Relaxed structures: Fm-3m CoSi2(110) on P-4m2 HgCdTe2(112) [zincblende (110)]

3 cells of CoSi2(110) on 1 of HgCdTe2(112), with [1-1-2] along [1-10]; the film is strained by +0.5% and +0.3% in the plane and −0.3% along its normal. The learned potential PET-MAD placed the film on the substrate, for up to three pairs of terminations. DFT then relaxed up to 6 Å on each side of the interface, with the rest of the substrate held and the rest of the film rigid, and the same atoms of each slab alone.

The strained slab of Fm-3m CoSi2(110) alone (21 Co and 42 Si atoms), relaxed in r2SCAN+rVV10:
63
Lattice="6.518 0 0 0 9.2441 0 0 0 25.6" pbc="T T F"
Co 0.106 0.6 7.162
Co 2.279 3.682 7.162
Co 4.452 6.763 7.162
Si 2.252 1.391 7.256
Si 0.133 2.891 7.256
Si 4.425 4.472 7.256
Si 2.306 5.972 7.256
Si 0.08 7.554 7.256
Si 4.478 9.054 7.256
Si 5.547 1.363 9.035
Si 3.356 2.918 9.035
Si 1.202 4.445 9.035
Si 5.529 5.999 9.035
Si 3.374 7.526 9.035
Si 1.183 9.081 9.035
Co 3.365 0.6 9.057
Co 5.538 3.681 9.057
Co 1.193 6.763 9.057
Co 0.106 0.6 10.919
Si 2.277 1.373 10.927
Si 0.108 2.909 10.926
Co 2.279 3.682 10.919
Si 4.45 4.454 10.927
Si 2.281 5.991 10.926
Co 4.452 6.763 10.919
Si 0.105 7.535 10.927
Si 4.454 9.072 10.926
Co 3.366 0.601 12.8
Si 5.534 1.375 12.8
Si 3.369 2.906 12.8
Co 5.538 3.682 12.8
Si 1.189 4.457 12.8
Si 5.542 5.987 12.8
Co 1.193 6.763 12.8
Si 3.361 7.538 12.8
Si 1.197 9.069 12.8
Si 2.272 1.375 14.645
Si 0.112 2.902 14.646
Si 4.445 4.456 14.645
Si 2.284 5.984 14.646
Si 0.099 7.537 14.645
Si 4.457 9.065 14.646
Co 0.103 0.596 14.675
Co 2.276 3.678 14.675
Co 4.448 6.759 14.675
Co 3.362 0.599 16.519
Si 5.539 1.37 16.535
Si 3.362 2.91 16.535
Co 5.534 3.68 16.519
Si 1.193 4.452 16.535
Si 5.534 5.991 16.535
Co 1.189 6.761 16.519
Si 3.366 7.533 16.535
Si 1.189 9.073 16.535
Si 2.223 1.412 18.303
Si 0.16 2.872 18.302
Si 4.396 4.494 18.303
Si 2.332 5.953 18.302
Si 0.05 7.575 18.303
Si 4.505 9.034 18.302
Co 0.105 0.6 18.366
Co 2.277 3.682 18.366
Co 4.45 6.763 18.366
